Relaxed structures: Pnma SrTa2O6(001) on Fd-3m La2Zr2O7(110)

1 cell of SrTa2O6(001) on 1 of La2Zr2O7(110), with [010] along [1-10]; the film is strained by +0.0% and −2.0% in the plane and +1.2% along its normal. The learned potential PET-MAD placed the film on the substrate, for up to three pairs of terminations. DFT then relaxed up to 6 Å on each side of the interface, with the rest of the substrate held and the rest of the film rigid, and the same atoms of each slab alone.

The interface (20 La, 154 O, 14 Sr, 28 Ta and 20 Zr atoms), relaxed in r2SCAN+rVV10:
236
Lattice="7.6252 0 0 0 10.7837 0 0 0 53.76" pbc="T T F"
O 1.7 8.136 7.404
O 5.925 8.134 7.41
La 3.809 9.623 7.633
Zr 0 9.255 7.73
O 1.493 0.008 7.957
O 6.132 0.007 7.956
O 3.814 0.68 9.278
La 1.927 6.744 9.41
La 5.697 6.744 9.405
O 3.81 8.34 9.444
O 0 2.134 9.499
O 3.813 5.228 9.488
Zr 1.81 1.202 9.573
Zr 5.815 1.199 9.573
O 0 5.549 9.557
O 0.003 8.571 9.563
O 2.254 2.711 10.95
O 5.368 2.712 10.945
O 1.597 10.747 11.096
O 6.027 10.748 11.097
Zr 3.811 4.118 11.256
La 7.624 4.053 11.251
La 3.812 9.314 11.486
Zr 0 9.361 11.476
O 1.597 8.108 11.738
O 6.028 8.105 11.733
O 2.242 5.39 11.76
O 5.381 5.387 11.765
O 3.813 0 13.295
La 1.906 1.348 13.295
La 5.719 1.348 13.295
O 0 2.696 13.295
O 3.813 3.158 13.295
O 0 5.854 13.295
Zr 1.906 6.74 13.295
Zr 5.719 6.74 13.295
O 3.813 7.626 13.295
O 0 10.322 13.295
O 2.233 5.392 14.875
O 5.392 5.392 14.875
O 1.579 8.088 14.875
O 6.046 8.088 14.875
La 0 4.044 15.202
Zr 3.813 4.044 15.202
Zr 0 9.436 15.202
La 3.813 9.436 15.202
O 1.579 0 15.528
O 6.046 0 15.528
O 2.233 2.696 15.528
O 5.392 2.696 15.528
O 3.813 0.462 17.108
Zr 1.906 1.348 17.108
Zr 5.719 1.348 17.108
O 0 2.234 17.108
O 3.813 4.93 17.108
O 0 5.392 17.108
La 1.906 6.74 17.108
La 5.719 6.74 17.108
O 3.813 8.088 17.108
O 0 8.55 17.108
O 1.579 0 18.688
O 6.046 0 18.688
O 2.233 2.696 18.688
O 5.392 2.696 18.688
La 0 4.044 19.014
Zr 3.813 4.044 19.014
Zr 0 9.436 19.014
La 3.813 9.436 19.014
O 2.233 5.392 19.341
O 5.392 5.392 19.341
O 1.579 8.088 19.341
O 6.046 8.088 19.341
O 3.813 0 20.921
La 1.906 1.348 20.921
La 5.719 1.348 20.921
O 0 2.696 20.921
O 3.813 3.158 20.921
O 0 5.854 20.921
Zr 1.906 6.74 20.921
Zr 5.719 6.74 20.921
O 3.813 7.626 20.921
O 0 10.322 20.921
O 1.586 8.127 22.449
O 2.22 5.377 22.48
O 5.405 5.377 22.479
O 6.039 8.126 22.45
Zr 0 9.403 22.75
La 3.813 9.354 22.821
La 7.624 4.031 22.893
Zr 3.812 4.131 22.903
O 1.58 -0.001 23.188
O 6.045 -0.001 23.188
O 2.283 2.709 23.246
O 5.341 2.709 23.247
O -0.001 2.008 24.534
O 0 5.409 24.633
O 0 8.472 24.642
Zr 1.889 1.347 24.667
Zr 5.736 1.347 24.668
O 3.813 5.087 24.727
O 3.812 0.439 24.77
La 1.923 6.545 24.818
La 5.702 6.546 24.819
O 3.812 8.08 24.767
O 1.528 10.694 26.282
O 6.095 10.693 26.283
Zr 0 9.179 26.415
La 3.811 9.426 26.583
O 1.764 2.454 26.815
O 5.86 2.453 26.814
O 6.013 8.05 26.882
O 1.612 8.05 26.882
O 1.74 5.41 27.227
O 5.885 5.409 27.227
O 3.811 0.836 27.555
Ta 1.904 0.803 28.062
Ta 5.717 0.801 28.063
O 3.812 3.915 28.098
Ta 1.875 3.836 28.159
Ta 5.75 3.834 28.158
Sr 3.813 6.458 28.243
O 7.624 0.597 28.465
Sr 0 6.764 28.507
O 0 3.812 28.759
O 2.334 9.955 28.953
O 5.288 9.954 28.956
O 2.098 2.088 29.439
O 5.525 2.088 29.439
O 2.174 7.362 29.798
O 5.452 7.361 29.799
O 2.258 4.667 30.051
O 5.366 4.665 30.053
O 0.002 9.017 30.159
Ta 1.909 9.187 30.739
Ta 5.757 9.183 30.732
Sr -0.001 1.941 30.825
O 7.624 5.997 30.907
Sr 3.812 2.763 31.175
O 3.815 9.234 31.194
Ta 1.925 6.095 31.263
Ta 5.698 6.093 31.263
O 3.812 6.149 31.819
O 1.511 10.759 31.767
O 6.114 10.758 31.768
O 1.646 7.913 32.226
O 5.98 7.913 32.226
O 1.64 2.512 32.611
O 5.984 2.512 32.61
O 3.812 0.823 33.04
O 1.524 5.36 33.063
O 6.101 5.361 33.065
Ta 1.93 0.684 33.608
Ta 5.693 0.682 33.608
Sr 3.813 8.029 33.615
O 3.812 3.831 33.672
O 0 0.636 34.004
Ta 1.881 3.781 34.07
Ta 5.744 3.779 34.069
Sr -0.001 7.211 34.057
O 7.624 3.64 34.638
O 2.291 9.885 34.608
O 5.335 9.882 34.606
O 2.171 1.952 35.067
O 5.453 1.95 35.066
O 2.17 7.343 35.445
O 5.455 7.342 35.446
O 2.291 4.493 35.903
O 5.331 4.493 35.903
O 0 9.035 35.87
Ta 1.882 9.173 36.441
Ta 5.745 9.17 36.441
Sr -0.001 1.824 36.456
O 0 6.022 36.507
O 3.813 9.221 36.838
Sr 3.812 2.64 36.895
Ta 1.931 6.076 36.904
Ta 5.693 6.073 36.905
O 1.523 10.753 37.448
O 6.102 10.751 37.449
O 3.813 6.218 37.472
O 1.639 7.904 37.9
O 5.986 7.903 37.9
O 1.64 2.512 38.284
O 5.984 2.512 38.283
O 3.812 0.823 38.714
O 1.524 5.36 38.736
O 6.101 5.361 38.738
Ta 1.93 0.684 39.281
Ta 5.693 0.682 39.281
O 3.812 3.831 39.346
Sr 3.813 8.029 39.288
O 0 0.636 39.677
Ta 1.881 3.781 39.743
Ta 5.744 3.779 39.743
Sr -0.001 7.211 39.731
O 7.624 3.64 40.312
O 2.291 9.885 40.281
O 5.335 9.882 40.28
O 2.171 1.952 40.74
O 5.453 1.95 40.74
O 2.14 7.339 41.128
O 5.486 7.339 41.129
O 2.291 4.48 41.579
O 5.334 4.479 41.58
O 0.001 9.082 41.552
Sr 0 1.761 42.15
Ta 1.893 9.166 42.095
Ta 5.743 9.164 42.093
O 0.001 5.965 42.205
Sr 3.813 2.501 42.502
O 3.813 9.187 42.51
Ta 1.919 6.043 42.625
Ta 5.716 6.041 42.625
O 3.813 6.261 43.087
O 1.62 10.757 43.111
O 6.004 10.755 43.112
O 1.618 7.916 43.575
O 6.007 7.916 43.576
O 1.676 2.597 43.894
O 5.95 2.597 43.895
O 1.689 5.351 44.45
O 3.813 0.831 44.472
O 5.936 5.352 44.451
Sr 3.814 8.082 44.822
O 0 0.397 45.124
Ta 1.962 0.554 45.07
Ta 5.669 0.553 45.072
Sr 0 8.59 45.276
Ta 5.783 3.649 45.387
Ta 1.842 3.65 45.385
O 3.812 3.951 45.603
O 2.167 9.67 45.82
O 5.461 9.669 45.821
O -0.001 3.888 46.039
O 2.022 1.945 46.373
O 5.603 1.945 46.375

The strained slab of Pnma SrTa2O6(001) alone (84 O, 14 Sr and 28 Ta atoms), relaxed in r2SCAN+rVV10:
126
Lattice="7.6252 0 0 0 10.7837 0 0 0 33.6" pbc="T T F"
O 1.777 2.518 7.094
O 5.845 2.518 7.095
O 3.811 0.58 7.408
O 1.64 5.558 7.665
O 5.984 5.558 7.665
O 7.623 0.501 7.86
Ta 1.971 0.812 8.067
Ta 5.651 0.812 8.067
Sr 3.812 6.638 8.185
O 3.811 4.046 8.344
Ta 1.851 3.896 8.415
Ta 5.772 3.895 8.416
Sr -0.001 7.155 8.65
O 7.624 3.629 9.019
O 2.133 9.906 9.021
O 5.489 9.906 9.021
O 2.134 1.862 9.564
O 5.489 1.862 9.564
O 2.194 7.333 9.889
O 5.429 7.332 9.89
O 2.195 4.48 10.368
O 5.428 4.479 10.369
O 7.624 8.989 10.372
Ta 1.902 9.204 10.841
Ta 5.727 9.202 10.84
O 7.624 6.05 10.947
Sr 7.624 1.94 10.98
Sr 3.811 2.688 11.333
O 3.812 9.281 11.269
Ta 1.92 6.079 11.377
Ta 5.702 6.078 11.378
O 3.811 6.153 11.904
O 1.52 10.76 11.89
O 6.104 10.759 11.891
O 1.669 7.9 12.331
O 5.954 7.9 12.331
O 1.639 2.51 12.735
O 5.982 2.509 12.734
O 3.811 0.82 13.165
O 1.523 5.357 13.187
O 6.1 5.358 13.189
Ta 1.929 0.681 13.732
Ta 5.691 0.679 13.732
Sr 3.812 8.027 13.739
O 3.811 3.828 13.796
O 7.624 0.633 14.128
Ta 1.88 3.778 14.194
Ta 5.742 3.776 14.193
Sr 7.623 7.208 14.182
O 2.29 9.882 14.732
O 5.334 9.879 14.731
O 7.623 3.637 14.763
O 2.17 1.949 15.191
O 5.452 1.948 15.191
O 2.169 7.34 15.569
O 5.454 7.339 15.571
O 2.29 4.49 16.028
O 5.33 4.49 16.027
O 7.624 9.032 15.995
Sr 7.623 1.821 16.58
O 7.624 6.02 16.631
Ta 1.88 9.17 16.566
Ta 5.744 9.167 16.566
Sr 3.811 2.638 17.02
Ta 1.93 6.073 17.028
Ta 5.692 6.07 17.029
O 3.811 9.218 16.962
O 3.812 6.215 17.596
O 6.101 10.748 17.573
O 1.521 10.75 17.572
O 1.638 7.901 18.024
O 5.985 7.9 18.024
O 1.639 2.51 18.408
O 5.982 2.509 18.408
O 3.811 0.82 18.838
O 1.523 5.357 18.86
O 6.1 5.358 18.862
Ta 1.929 0.681 19.405
Ta 5.691 0.679 19.405
Sr 3.812 8.027 19.412
O 3.811 3.828 19.47
O 7.624 0.633 19.801
Ta 1.88 3.778 19.867
Ta 5.742 3.776 19.867
Sr 7.623 7.208 19.855
O 7.623 3.637 20.436
O 2.29 9.882 20.405
O 5.334 9.879 20.404
O 2.17 1.949 20.864
O 5.452 1.948 20.864
O 2.138 7.337 21.252
O 5.484 7.336 21.253
O 2.29 4.477 21.703
O 5.332 4.476 21.704
O 0 9.079 21.676
Ta 1.892 9.163 22.22
Ta 5.741 9.161 22.218
Sr 7.624 1.758 22.274
O -0.001 5.962 22.329
Sr 3.811 2.498 22.626
O 3.812 9.184 22.634
Ta 1.918 6.041 22.75
Ta 5.715 6.038 22.749
O 3.812 6.259 23.212
O 1.619 10.754 23.235
O 6.003 10.752 23.236
O 1.616 7.913 23.699
O 6.006 7.913 23.7
O 1.675 2.594 24.018
O 5.949 2.595 24.019
O 3.812 0.828 24.596
O 1.688 5.348 24.574
O 5.934 5.349 24.575
Sr 3.812 8.08 24.947
O 7.624 0.394 25.248
Ta 1.96 0.551 25.194
Ta 5.667 0.55 25.196
Sr 7.624 8.587 25.4
Ta 1.841 3.647 25.51
Ta 5.782 3.647 25.511
O 3.811 3.948 25.728
O 2.166 9.667 25.944
O 5.46 9.667 25.945
O 7.623 3.885 26.163
O 2.021 1.942 26.497
O 5.602 1.942 26.499
